Relaxed structures from a DFT study of Ti substituting for Al at the (211) twin boundary in θ-CuAl2

They can include metastable forms and reference structures, such as a clean host or a free molecule. Learned potentials proposed many of the starting structures, and made any amorphous part.

A periodic cell (Al95Cu48Ti), relaxed in r2SCAN with the first 24 atoms held:
144
Lattice="6.8402 -4.8015 0 1.689 9.603 0 0 0 28.1067" pbc="T T T"
Cu 1.464 2.077 0.713
Cu 2.308 6.878 0.713
Al 4.456 -0.753 1.02
Al 5.3 4.048 1.02
Al 5.98 -3.622 1.318
Al 6.825 1.18 1.318
Al 1.536 -0.371 1.495
Al 2.381 4.43 1.495
Al 3.8 1.877 1.702
Al 4.644 6.678 1.702
Cu 6.787 -1.255 1.821
Cu 7.631 3.546 1.821
Cu 1.587 2.341 26.371
Cu 2.431 7.142 26.371
Al 5.429 0.671 26.752
Al 6.273 5.473 26.752
Al 0.71 0.084 27.033
Al 1.554 4.885 27.033
Al 2.979 -1.721 27.088
Al 3.823 3.08 27.088
Al 6.177 -1.979 27.387
Al 7.022 2.823 27.387
Cu 3.087 0.707 27.653
Cu 3.932 5.509 27.653
Cu 5.325 0.293 3.054
Cu 6.172 5.095 3.055
Al 1.456 2.054 3.263
Al 2.303 6.852 3.265
Al 5.316 -2.193 3.711
Al 3.004 -0.577 3.673
Al 6.153 2.609 3.709
Al 3.849 4.228 3.678
Al 7.638 -0.091 4.004
Al 8.483 4.71 4.006
Cu 3.801 1.75 4.239
Cu 4.655 6.556 4.242
Cu 2.299 3.206 5.41
Cu 3.147 8.017 5.401
Al 5.3 0.209 5.603
Al 6.152 5.027 5.613
Al 6.8 -2.438 5.934
Al 7.652 2.363 5.925
Al 2.319 0.741 6.077
Al 3.163 5.547 6.057
Al 4.661 2.898 6.329
Al 3.806 -1.908 6.362
Cu 7.643 -0.113 6.547
Cu 8.493 4.69 6.554
Cu 5.317 -3.435 7.737
Cu 6.139 1.352 7.704
Al 2.287 3.141 7.951
Al 3.15 7.952 7.96
Al 3.801 0.497 8.319
Al 6.969 3.684 8.334
Al 4.653 5.303 8.274
Al 6.15 -1.111 8.376
Al 0.807 0.995 8.704
Al 1.652 5.825 8.663
Cu 3.798 -1.977 8.923
Cu 4.638 2.821 8.869
Cu 3.142 4.277 10.048
Cu 2.312 -0.535 10.136
Al 6.166 1.337 10.237
Al 5.282 -3.532 10.268
Al 1.638 8.212 10.529
Al 0.839 3.41 10.604
Al 3.204 1.841 10.795
Al 3.991 6.552 10.751
Al 4.666 -0.779 11.015
Al 5.451 3.983 11.036
Cu 0.791 0.915 11.241
Cu 1.621 5.741 11.205
Cu 6.068 -2.35 12.32
Cu 6.989 2.485 12.313
Al 2.272 -0.651 12.704
Ti 3.163 4.151 12.714
Al 4.765 1.754 13.043
Al 7.907 4.732 13.021
Al 5.508 6.485 13.026
Al 7.097 -0.091 13.058
Al 1.505 1.974 13.322
Al 2.396 6.766 13.318
Cu 4.63 -0.698 13.577
Cu 5.567 4.104 13.646
Cu 6.23 -2.074 14.779
Cu 7.095 2.667 14.78
Al 3.243 0.744 15.07
Al 4.087 5.546 15.094
Al 1.789 3.603 15.305
Al 2.581 8.385 15.388
Al 6.154 0.353 15.577
Al 7.025 5.15 15.573
Al 4.72 2.923 15.732
Al 3.885 -1.893 15.754
Cu 0.903 1.232 15.849
Cu 1.752 6.03 15.897
Cu 2.373 -0.302 17.119
Cu 3.203 4.498 17.139
Al 6.229 -2.071 17.317
Al 7.072 2.733 17.327
Al 4.686 0.559 17.748
Al 2.378 2.18 17.731
Al 5.533 5.364 17.737
Al 3.232 6.975 17.772
Al 0.059 0.082 18.054
Al 0.892 4.86 18.077
Cu 3.882 -1.776 18.302
Cu 4.73 3.035 18.296
Cu 5.399 -3.22 19.472
Cu 6.244 1.582 19.467
Al 2.399 -0.22 19.67
Al 3.238 4.575 19.679
Al 0.9 2.436 19.981
Al 1.738 7.229 19.995
Al 5.383 -0.754 20.115
Al 6.225 4.048 20.119
Al 3.892 1.895 20.417
Al 4.731 6.694 20.419
Cu 0.053 0.106 20.614
Cu 0.891 4.906 20.634
Cu 2.396 3.437 21.79
Cu 3.239 8.244 21.789
Al 5.407 -3.142 22.022
Al 6.245 1.66 22.023
Al 3.901 -0.499 22.355
Al 1.566 1.113 22.412
Al 4.743 4.3 22.358
Al 2.41 5.915 22.412
Al 6.891 -1.008 22.764
Al 7.734 3.792 22.758
Cu 3.905 1.968 22.964
Cu 4.75 6.772 22.961
Cu 5.395 0.532 24.175
Cu 6.242 5.332 24.169
Al 2.412 3.499 24.324
Al 3.251 8.301 24.322
Al 6.893 -3.396 24.609
Al 7.737 1.407 24.608
Al 4.524 -1.798 24.815
Al 5.366 3.006 24.814
Al 3.066 0.803 25.09
Al 3.91 5.602 25.087
Cu 6.906 -0.913 25.311
Cu 7.747 3.889 25.312

A periodic cell (Al95Cu48Ti), relaxed in r2SCAN with the first 24 atoms held:
144
Lattice="6.8402 -4.8015 0 1.689 9.603 0 0 0 28.1067" pbc="T T T"
Cu 1.464 2.077 0.713
Cu 2.308 6.878 0.713
Al 4.456 -0.753 1.02
Al 5.3 4.048 1.02
Al 5.98 -3.622 1.318
Al 6.825 1.18 1.318
Al 1.536 -0.371 1.495
Al 2.381 4.43 1.495
Al 3.8 1.877 1.702
Al 4.644 6.678 1.702
Cu 6.787 -1.255 1.821
Cu 7.631 3.546 1.821
Cu 1.587 2.341 26.371
Cu 2.431 7.142 26.371
Al 5.429 0.671 26.752
Al 6.273 5.473 26.752
Al 0.71 0.084 27.033
Al 1.554 4.885 27.033
Al 2.979 -1.721 27.088
Al 3.823 3.08 27.088
Al 6.177 -1.979 27.387
Al 7.022 2.823 27.387
Cu 3.087 0.707 27.653
Cu 3.932 5.509 27.653
Cu 5.33 0.292 3.057
Cu 6.172 5.092 3.058
Al 1.46 2.053 3.265
Al 2.303 6.855 3.265
Al 5.315 -2.191 3.708
Al 3.008 -0.574 3.673
Al 6.16 2.609 3.711
Al 3.851 4.226 3.675
Al 7.642 -0.094 4.006
Al 8.485 4.711 4.008
Cu 3.811 1.753 4.24
Cu 4.656 6.557 4.24
Cu 2.303 3.209 5.404
Cu 3.148 8.017 5.399
Al 5.306 0.216 5.612
Al 6.152 5.023 5.617
Al 6.806 -2.435 5.927
Al 7.654 2.367 5.931
Al 2.323 0.744 6.063
Al 3.165 5.548 6.054
Al 4.664 2.897 6.347
Al 3.815 -1.902 6.355
Cu 7.656 -0.112 6.562
Cu 8.501 4.694 6.564
Cu 5.322 -3.439 7.734
Cu 6.16 1.358 7.727
Al 2.314 3.142 7.958
Al 3.166 7.958 7.959
Al 3.812 0.5 8.291
Al 4.665 5.308 8.273
Al 6.148 -1.113 8.361
Al 7 3.684 8.351
Al 0.835 1.005 8.698
Al 1.679 5.826 8.673
Cu 3.813 -1.971 8.907
Cu 4.665 2.835 8.892
Cu 2.334 -0.528 10.13
Cu 3.185 4.291 10.077
Al 5.333 -3.49 10.269
Al 6.153 1.309 10.273
Al 0.858 3.408 10.537
Al 1.675 8.215 10.55
Al 3.205 1.81 10.719
Al 4.057 6.612 10.76
Al 4.673 -0.815 11.024
Al 5.52 3.993 11.016
Cu 0.833 0.928 11.246
Cu 1.682 5.742 11.217
Cu 6.192 -2.315 12.323
Cu 6.979 2.447 12.323
Al 3.168 4.178 12.656
Al 2.38 -0.578 12.772
Al 7.155 -0.103 13.014
Al 4.72 1.751 13.048
Al 7.864 4.738 12.953
Al 5.64 6.559 13.025
Al 1.608 1.956 13.333
Al 2.438 6.838 13.267
Cu 4.722 -0.678 13.585
Cu 5.502 4.133 13.565
Cu 7.213 2.833 14.749
Cu 6.274 -2.069 14.778
Al 4.123 5.599 15.06
Ti 3.309 0.854 15.195
Al 2.738 8.482 15.288
Al 1.799 3.569 15.369
Al 6.144 0.449 15.487
Al 7.011 5.211 15.541
Al 4.838 3.032 15.735
Al 3.911 -1.819 15.762
Cu 1.772 6.053 15.835
Cu 0.856 1.257 15.972
Cu 3.224 4.544 17.117
Cu 2.333 -0.313 17.215
Al 7.118 2.763 17.315
Al 6.228 -2.073 17.364
Al 4.686 0.552 17.712
Al 5.535 5.384 17.732
Al 2.394 2.19 17.775
Al 3.2 6.994 17.797
Al 0.901 4.894 18.039
Al 0.027 0.075 18.118
Cu 3.892 -1.772 18.327
Cu 4.742 3.058 18.291
Cu 6.226 1.584 19.439
Cu 5.379 -3.223 19.511
Al 2.376 -0.244 19.713
Al 3.221 4.581 19.659
Al 0.886 2.427 19.992
Al 1.72 7.235 20.015
Al 5.377 -0.747 20.116
Al 6.226 4.049 20.125
Al 3.878 1.903 20.395
Al 4.721 6.683 20.44
Cu 0.88 4.905 20.606
Cu 0.033 0.107 20.663
Cu 2.387 3.438 21.781
Cu 3.233 8.237 21.808
Al 5.394 -3.142 22.049
Al 6.235 1.655 22.001
Al 3.896 -0.506 22.351
Al 1.556 1.116 22.417
Al 4.733 4.302 22.364
Al 2.394 5.909 22.409
Al 6.889 -1.003 22.758
Al 7.72 3.785 22.771
Cu 3.9 1.969 22.951
Cu 4.738 6.769 22.978
Cu 5.39 0.532 24.162
Cu 6.231 5.33 24.182
Al 2.403 3.494 24.316
Al 3.252 8.309 24.333
Al 6.887 -3.395 24.617
Al 7.732 1.409 24.606
Al 4.521 -1.795 24.819
Al 5.36 3.002 24.814
Al 3.069 0.804 25.093
Al 3.902 5.597 25.094
Cu 6.902 -0.908 25.311
Cu 7.746 3.888 25.313

A slab (Al95Cu48Ti), relaxed in r2SCAN with the first 24 atoms held:
144
Lattice="6.8402 -4.8015 0 1.689 9.603 0 0 0 39.64" pbc="T T F"
Cu 1.571 2.317 17.955
Cu 2.416 7.118 17.955
Al 5.417 0.649 18.338
Al 6.262 5.45 18.338
Al 0.703 0.057 18.611
Al 1.547 4.858 18.611
Al 2.96 -1.743 18.666
Al 3.805 3.059 18.666
Al 6.166 -2.003 18.966
Al 7.01 2.799 18.966
Cu 3.075 0.682 19.226
Cu 3.92 5.484 19.226
Cu 1.445 2.041 20.403
Cu 2.289 6.843 20.403
Al 4.431 -0.789 20.708
Al 5.276 4.013 20.708
Al 5.963 -3.666 20.989
Al 6.808 1.135 20.989
Al 1.511 -0.405 21.178
Al 2.356 4.396 21.178
Al 3.778 1.839 21.382
Al 4.623 6.64 21.382
Cu 6.763 -1.296 21.505
Cu 7.607 3.505 21.505
Cu 6.273 -1.971 6.475
Cu 7.118 2.83 6.475
Al 3.36 1.13 6.881
Al 4.205 5.931 6.881
Al 6.203 0.479 6.977
Al 7.048 5.28 6.979
Al 2.553 8.338 7.049
Al 1.708 3.537 7.051
Al 4.052 -1.522 7.243
Al 4.896 3.28 7.242
Cu 0.912 1.222 7.47
Cu 1.757 6.023 7.469
Cu 2.39 -0.255 8.718
Cu 3.235 4.547 8.719
Al 6.266 -2.08 8.966
Al 7.11 2.722 8.964
Al 4.766 0.571 9.297
Al 5.61 5.373 9.298
Al 2.396 2.205 9.423
Al 3.241 7.007 9.421
Al 0.069 0.076 9.652
Al 0.914 4.879 9.652
Cu 3.916 -1.744 9.846
Cu 4.76 3.058 9.846
Cu 5.396 -3.216 11.069
Cu 6.24 1.586 11.067
Al 2.408 -0.234 11.266
Al 3.254 4.568 11.268
Al 0.891 2.429 11.589
Al 1.735 7.231 11.588
Al 5.386 -0.743 11.684
Al 6.232 4.057 11.685
Al 3.903 1.907 11.99
Al 4.748 6.71 11.991
Cu 0.053 0.098 12.215
Cu 0.897 4.9 12.215
Cu 2.397 3.43 13.382
Cu 3.241 8.232 13.38
Al 5.398 -3.158 13.614
Al 6.243 1.643 13.613
Al 3.895 -0.513 13.93
Al 4.74 4.29 13.931
Al 1.565 1.106 13.998
Al 2.409 5.909 13.997
Al 6.889 -1.024 14.344
Al 7.732 3.778 14.343
Cu 3.903 1.958 14.548
Cu 4.747 6.76 14.55
Cu 5.387 0.512 15.748
Cu 6.231 5.314 15.748
Al 2.401 3.475 15.912
Al 3.246 8.276 15.912
Al 6.878 -3.411 16.191
Al 7.724 1.391 16.191
Al 4.511 -1.812 16.403
Al 5.357 2.988 16.404
Al 3.059 0.783 16.671
Al 3.904 5.585 16.671
Cu 6.893 -0.929 16.896
Cu 7.738 3.872 16.894
Cu 5.306 0.256 22.74
Cu 6.146 5.053 22.736
Al 1.44 2.01 22.947
Al 2.284 6.818 22.951
Al 5.279 -2.234 23.368
Al 2.977 -0.618 23.356
Al 6.135 2.571 23.382
Al 3.822 4.18 23.363
Al 7.628 -0.134 23.668
Al 8.466 4.67 23.695
Cu 3.786 1.709 23.931
Cu 4.631 6.506 23.932
Cu 2.277 3.166 25.105
Cu 3.134 7.969 25.102
Al 5.286 0.171 25.285
Al 6.134 4.951 25.285
Al 6.771 -2.505 25.548
Al 7.643 2.326 25.613
Al 2.292 0.708 25.746
Al 3.141 5.499 25.756
Al 3.795 -1.964 26.037
Al 4.624 2.849 26.043
Cu 7.631 -0.143 26.199
Cu 8.486 4.646 26.266
Cu 5.293 -3.522 27.413
Cu 6.141 1.317 27.389
Al 2.296 3.103 27.67
Al 3.134 7.903 27.665
Al 6.023 -1.143 27.848
Al 3.772 0.457 27.946
Al 4.664 5.226 27.987
Al 7.004 3.613 28.054
Al 0.828 0.964 28.413
Al 1.644 5.746 28.384
Cu 3.793 -2.042 28.565
Cu 4.678 2.757 28.596
Cu 2.358 -0.575 29.804
Cu 3.176 4.259 29.784
Al 5.327 -3.554 30.017
Al 6.154 1.223 30.004
Ti 0.636 3.396 30.056
Al 1.664 8.174 30.242
Al 3.086 1.79 30.313
Al 4.044 6.557 30.366
Al 4.683 -0.933 30.709
Al 5.522 3.886 30.689
Cu 1.649 5.767 30.928
Cu 0.78 0.846 30.964
Cu 6.138 -2.465 32.244
Cu 6.98 2.379 32.234
Al 3.238 4.426 32.349
Al 2.484 -0.362 32.413
Al 6.958 -0.138 32.535
Al 4.574 1.614 32.627
Al 1.746 2.282 32.714
Al 7.763 4.684 32.656
Al 5.433 6.451 32.718
Al 2.603 7.107 32.788
Cu 4.698 -0.816 33.22
Cu 5.453 3.988 33.163

A slab (Al95Cu48Ti), relaxed in r2SCAN with the first 24 atoms held:
144
Lattice="6.8402 -4.8015 0 1.689 9.603 0 0 0 39.64" pbc="T T F"
Cu 1.571 2.317 17.955
Cu 2.416 7.118 17.955
Al 5.417 0.649 18.338
Al 6.262 5.45 18.338
Al 0.703 0.057 18.611
Al 1.547 4.858 18.611
Al 2.96 -1.743 18.666
Al 3.805 3.059 18.666
Al 6.166 -2.003 18.966
Al 7.01 2.799 18.966
Cu 3.075 0.682 19.226
Cu 3.92 5.484 19.226
Cu 1.445 2.041 20.403
Cu 2.289 6.843 20.403
Al 4.431 -0.789 20.708
Al 5.276 4.013 20.708
Al 5.963 -3.666 20.989
Al 6.808 1.135 20.989
Al 1.511 -0.405 21.178
Al 2.356 4.396 21.178
Al 3.778 1.839 21.382
Al 4.623 6.64 21.382
Cu 6.763 -1.296 21.505
Cu 7.607 3.505 21.505
Cu 6.271 -1.975 6.475
Cu 7.115 2.826 6.475
Al 3.357 1.124 6.879
Al 4.203 5.926 6.881
Al 6.202 0.475 6.978
Al 1.707 3.533 7.05
Al 7.047 5.276 6.979
Al 2.551 8.335 7.049
Al 4.051 -1.527 7.244
Al 4.894 3.272 7.245
Cu 0.911 1.218 7.469
Cu 1.756 6.019 7.468
Cu 2.389 -0.259 8.718
Cu 3.233 4.542 8.719
Al 6.265 -2.083 8.966
Al 7.11 2.718 8.966
Al 4.765 0.568 9.297
Al 5.609 5.369 9.298
Al 2.395 2.201 9.421
Al 3.24 7.003 9.421
Al 0.068 0.074 9.652
Al 0.913 4.875 9.652
Cu 3.915 -1.747 9.846
Cu 4.759 3.054 9.846
Cu 5.395 -3.219 11.069
Cu 6.24 1.582 11.069
Al 2.408 -0.238 11.267
Al 3.252 4.564 11.268
Al 0.891 2.425 11.589
Al 1.736 7.226 11.588
Al 5.386 -0.747 11.684
Al 6.23 4.054 11.684
Al 3.903 1.903 11.991
Al 4.748 6.705 11.992
Cu 0.053 0.095 12.216
Cu 0.896 4.896 12.216
Cu 2.396 3.426 13.381
Cu 3.241 8.227 13.38
Al 5.397 -3.163 13.613
Al 6.242 1.64 13.614
Al 3.895 -0.515 13.93
Al 4.739 4.286 13.93
Al 1.564 1.102 13.999
Al 2.409 5.905 13.998
Al 6.887 -1.028 14.344
Al 7.733 3.774 14.344
Cu 3.902 1.955 14.551
Cu 4.747 6.757 14.551
Cu 5.387 0.509 15.748
Cu 6.231 5.31 15.747
Al 2.401 3.473 15.912
Al 3.247 8.275 15.912
Al 6.878 -3.412 16.192
Al 7.723 1.389 16.192
Al 4.512 -1.815 16.404
Al 5.357 2.986 16.404
Al 3.059 0.782 16.673
Al 3.905 5.583 16.673
Cu 6.894 -0.931 16.894
Cu 7.739 3.871 16.895
Cu 5.308 0.255 22.739
Cu 6.149 5.059 22.739
Al 1.437 2.014 22.952
Al 2.271 6.813 22.952
Al 5.285 -2.229 23.385
Al 2.98 -0.609 23.366
Al 6.125 2.573 23.38
Al 3.821 4.189 23.363
Al 7.612 -0.14 23.703
Al 8.452 4.683 23.693
Cu 3.777 1.717 23.91
Cu 4.62 6.523 23.918
Cu 2.273 3.162 25.11
Cu 3.095 7.987 25.068
Al 5.264 0.169 25.291
Al 6.124 5.001 25.288
Al 6.763 -2.468 25.631
Al 7.62 2.324 25.615
Al 2.287 0.699 25.744
Al 3.105 5.522 25.722
Al 3.752 -1.933 26.036
Al 4.633 2.872 26.002
Cu 7.614 -0.162 26.259
Cu 8.457 4.668 26.26
Cu 5.259 -3.467 27.427
Cu 6.084 1.322 27.379
Al 3.069 7.927 27.635
Al 2.26 3.106 27.686
Al 4.588 5.295 27.935
Al 6.059 -1.14 28.045
Al 3.729 0.493 28
Al 6.913 3.658 28.006
Al 0.746 0.996 28.435
Al 1.541 5.815 28.372
Cu 4.605 2.853 28.526
Cu 3.708 -1.987 28.555
Cu 2.162 -0.563 29.815
Cu 3.049 4.335 29.751
Al 5.152 -3.522 29.983
Al 6.007 1.304 29.976
Al 1.47 8.237 30.244
Al 0.732 3.408 30.26
Al 3.844 6.597 30.286
Ti 3.17 1.777 30.42
Al 4.516 -0.816 30.656
Al 5.338 3.896 30.715
Cu 1.454 5.788 30.928
Cu 0.619 0.957 30.954
Cu 5.934 -2.319 32.148
Cu 6.883 2.475 32.285
Al 3.092 4.37 32.326
Al 2.329 -0.226 32.42
Al 7.633 4.809 32.647
Al 5.268 6.559 32.622
Al 6.865 -0.052 32.654
Al 2.509 7.169 32.703
Al 4.502 1.783 32.809
Al 1.487 2.338 32.82
Cu 4.538 -0.669 33.195
Cu 5.345 4.133 33.221

A slab (Al95Cu48Ti, net moment 0.9 μB), relaxed in r2SCAN with the first 24 atoms held:
144
Lattice="6.8402 -4.8015 0 1.689 9.603 0 0 0 39.64" pbc="T T F"
Cu 1.571 2.317 17.955
Cu 2.416 7.118 17.955
Al 5.417 0.649 18.338
Al 6.262 5.45 18.338
Al 0.703 0.057 18.611
Al 1.547 4.858 18.611
Al 2.96 -1.743 18.666
Al 3.805 3.059 18.666
Al 6.166 -2.003 18.966
Al 7.01 2.799 18.966
Cu 3.075 0.682 19.226
Cu 3.92 5.484 19.226
Cu 1.445 2.041 20.403
Cu 2.289 6.843 20.403
Al 4.431 -0.789 20.708
Al 5.276 4.013 20.708
Al 5.963 -3.666 20.989
Al 6.808 1.135 20.989
Al 1.511 -0.405 21.178
Al 2.356 4.396 21.178
Al 3.778 1.839 21.382
Al 4.623 6.64 21.382
Cu 6.763 -1.296 21.505
Cu 7.607 3.505 21.505
Cu 6.272 -1.973 6.479
Cu 7.116 2.829 6.479
Al 3.36 1.128 6.886
Al 4.203 5.93 6.885
Al 6.203 0.477 6.984
Al 7.048 5.279 6.982
Al 1.707 3.536 7.054
Al 2.55 8.338 7.054
Al 4.051 -1.524 7.246
Al 4.895 3.278 7.247
Cu 0.912 1.221 7.474
Cu 1.756 6.022 7.473
Cu 2.389 -0.257 8.722
Cu 3.234 4.545 8.722
Al 6.265 -2.081 8.969
Al 7.11 2.721 8.97
Al 4.764 0.57 9.302
Al 5.61 5.371 9.301
Al 2.396 2.204 9.426
Al 3.24 7.005 9.426
Al 0.068 0.076 9.655
Al 0.912 4.877 9.655
Cu 3.915 -1.746 9.848
Cu 4.76 3.057 9.848
Cu 5.395 -3.218 11.072
Cu 6.24 1.584 11.072
Al 2.408 -0.236 11.27
Al 3.252 4.565 11.27
Al 0.891 2.427 11.592
Al 1.735 7.229 11.592
Al 5.386 -0.746 11.687
Al 6.231 4.056 11.687
Al 3.903 1.906 11.993
Al 4.747 6.707 11.993
Cu 0.052 0.097 12.218
Cu 0.897 4.898 12.218
Cu 2.396 3.428 13.383
Cu 3.241 8.229 13.382
Al 5.398 -3.161 13.616
Al 6.242 1.642 13.616
Al 3.895 -0.514 13.931
Al 4.739 4.288 13.932
Al 1.566 1.104 14
Al 2.411 5.906 13.999
Al 6.888 -1.027 14.344
Al 7.733 3.775 14.345
Cu 3.903 1.957 14.553
Cu 4.747 6.759 14.552
Cu 5.387 0.509 15.748
Cu 6.231 5.311 15.749
Al 2.401 3.475 15.912
Al 3.246 8.277 15.913
Al 6.878 -3.412 16.192
Al 7.724 1.39 16.192
Al 4.512 -1.815 16.406
Al 5.358 2.987 16.406
Al 3.06 0.782 16.673
Al 3.904 5.584 16.673
Cu 6.894 -0.93 16.896
Cu 7.739 3.872 16.895
Cu 5.306 0.253 22.742
Cu 6.15 5.053 22.738
Al 1.436 2.013 22.946
Al 2.282 6.814 22.943
Al 5.291 -2.235 23.388
Al 2.983 -0.62 23.351
Al 6.133 2.569 23.385
Al 3.828 4.185 23.354
Al 7.616 -0.128 23.685
Al 8.461 4.674 23.686
Cu 3.782 1.71 23.922
Cu 4.632 6.512 23.924
Cu 2.278 3.179 25.075
Cu 3.119 7.971 25.077
Al 5.269 0.166 25.297
Al 6.126 4.976 25.293
Al 6.78 -2.48 25.62
Al 7.624 2.323 25.622
Al 2.28 0.709 25.735
Al 3.127 5.51 25.742
Al 3.782 -1.959 26.035
Al 4.63 2.857 26.03
Cu 7.613 -0.151 26.236
Cu 8.461 4.648 26.225
Cu 5.28 -3.505 27.434
Cu 6.111 1.32 27.404
Al 2.307 3.158 27.627
Al 3.114 7.926 27.642
Al 6.105 -1.156 28.033
Al 3.787 0.475 27.971
Al 6.983 3.624 28.049
Al 4.623 5.273 27.972
Al 0.811 1.013 28.302
Al 1.62 5.792 28.357
Cu 3.773 -2.014 28.575
Cu 4.635 2.814 28.589
Cu 2.263 -0.515 29.747
Cu 3.148 4.286 29.788
Al 5.267 -3.519 30.005
Al 6.103 1.3 29.984
Al 0.785 3.453 30.206
Al 1.589 8.257 30.281
Al 3.135 1.801 30.357
Al 3.947 6.611 30.357
Al 4.58 -0.82 30.639
Cu 0.766 1.022 30.797
Al 5.466 3.949 30.771
Cu 1.582 5.764 30.876
Cu 6.054 -2.282 32.074
Cu 6.923 2.406 32.189
Al 2.298 -0.343 32.387
Al 3.125 4.363 32.395
Al 6.887 -0.036 32.561
Ti 7.823 4.82 32.639
Al 4.511 1.707 32.712
Al 5.41 6.432 32.671
Al 1.524 2.242 32.837
Al 2.496 7.074 32.792
Cu 4.568 -0.742 33.13
Cu 5.406 4.016 33.205

A slab (Al95Cu48Ti, net moment 0.2 μB), relaxed in r2SCAN with the first 24 atoms held:
144
Lattice="6.8402 -4.8015 0 1.689 9.603 0 0 0 39.64" pbc="T T F"
Cu 1.571 2.317 17.955
Cu 2.416 7.118 17.955
Al 5.417 0.649 18.338
Al 6.262 5.45 18.338
Al 0.703 0.057 18.611
Al 1.547 4.858 18.611
Al 2.96 -1.743 18.666
Al 3.805 3.059 18.666
Al 6.166 -2.003 18.966
Al 7.01 2.799 18.966
Cu 3.075 0.682 19.226
Cu 3.92 5.484 19.226
Cu 1.445 2.041 20.403
Cu 2.289 6.843 20.403
Al 4.431 -0.789 20.708
Al 5.276 4.013 20.708
Al 5.963 -3.666 20.989
Al 6.808 1.135 20.989
Al 1.511 -0.405 21.178
Al 2.356 4.396 21.178
Al 3.778 1.839 21.382
Al 4.623 6.64 21.382
Cu 6.763 -1.296 21.505
Cu 7.607 3.505 21.505
Cu 6.273 -1.972 6.478
Cu 7.118 2.83 6.477
Al 3.36 1.128 6.882
Al 4.205 5.931 6.884
Al 6.205 0.478 6.981
Al 7.049 5.279 6.981
Al 2.553 8.338 7.05
Al 1.709 3.536 7.051
Al 4.052 -1.523 7.245
Al 4.897 3.278 7.245
Cu 0.913 1.221 7.472
Cu 1.757 6.023 7.471
Cu 2.39 -0.256 8.72
Cu 3.235 4.545 8.72
Al 6.267 -2.079 8.968
Al 7.112 2.722 8.967
Al 4.766 0.571 9.3
Al 5.61 5.372 9.3
Al 2.397 2.204 9.423
Al 3.241 7.006 9.423
Al 0.069 0.076 9.653
Al 0.914 4.879 9.654
Cu 3.916 -1.744 9.847
Cu 4.761 3.057 9.847
Cu 5.397 -3.216 11.071
Cu 6.241 1.585 11.071
Al 2.409 -0.236 11.268
Al 3.254 4.567 11.268
Al 0.892 2.428 11.59
Al 1.737 7.23 11.589
Al 5.387 -0.744 11.685
Al 6.232 4.058 11.686
Al 3.904 1.907 11.992
Al 4.748 6.708 11.992
Cu 0.054 0.098 12.217
Cu 0.898 4.899 12.218
Cu 2.397 3.428 13.382
Cu 3.242 8.23 13.381
Al 5.399 -3.159 13.615
Al 6.244 1.643 13.616
Al 3.896 -0.513 13.931
Al 4.74 4.289 13.931
Al 1.565 1.105 14
Al 2.41 5.907 13.999
Al 6.889 -1.025 14.344
Al 7.734 3.777 14.345
Cu 3.904 1.958 14.552
Cu 4.748 6.76 14.552
Cu 5.387 0.51 15.75
Cu 6.231 5.312 15.749
Al 2.401 3.474 15.912
Al 3.246 8.277 15.913
Al 6.88 -3.412 16.192
Al 7.724 1.39 16.192
Al 4.512 -1.813 16.406
Al 5.359 2.988 16.404
Al 3.059 0.783 16.672
Al 3.904 5.585 16.671
Cu 6.894 -0.93 16.896
Cu 7.739 3.872 16.895
Cu 5.305 0.256 22.733
Cu 6.149 5.059 22.737
Al 1.431 2.01 22.947
Al 2.282 6.812 22.949
Al 5.287 -2.231 23.38
Al 2.979 -0.619 23.359
Al 6.127 2.572 23.379
Al 3.825 4.186 23.357
Al 7.615 -0.133 23.687
Al 8.455 4.67 23.691
Cu 3.777 1.709 23.919
Cu 4.627 6.512 23.931
Cu 2.272 3.161 25.095
Cu 3.116 7.974 25.09
Al 5.279 0.162 25.275
Al 6.127 4.987 25.29
Al 6.764 -2.473 25.622
Al 7.632 2.313 25.59
Al 3.13 5.503 25.747
Al 2.291 0.698 25.756
Al 3.776 -1.944 26.048
Al 4.629 2.848 26.006
Cu 7.621 -0.158 26.236
Cu 8.469 4.67 26.237
Cu 5.267 -3.472 27.433
Cu 6.119 1.307 27.376
Al 3.119 7.936 27.648
Al 2.26 3.107 27.652
Al 6.875 3.655 27.901
Al 6.091 -1.146 28.04
Al 3.766 0.435 27.977
Al 4.585 5.264 27.988
Al 0.783 0.969 28.426
Al 1.63 5.769 28.372
Cu 4.606 2.769 28.54
Cu 3.744 -1.997 28.607
Cu 3.1 4.231 29.849
Cu 2.236 -0.578 29.92
Al 5.336 -3.413 29.995
Al 6.178 1.303 29.96
Al 1.495 8.268 30.023
Al 0.728 3.469 30.239
Al 3.175 1.75 30.291
Al 4.023 6.521 30.393
Al 5.477 3.952 30.558
Al 4.642 -0.822 30.718
Cu 1.653 5.837 30.936
Cu 0.796 0.952 31.127
Cu 6.99 2.619 32.09
Cu 6.226 -2.231 32.189
Ti 2.306 3.077 32.418
Al 2.625 7.985 32.377
Al 7.356 4.975 32.492
Al 2.678 0.287 32.582
Al 7.064 0.098 32.74
Al 4.785 1.795 32.7
Al 5.412 6.839 32.763
Cu 5.027 4.221 32.963
Al 3.02 5.527 33.06
Cu 4.795 -0.623 33.241
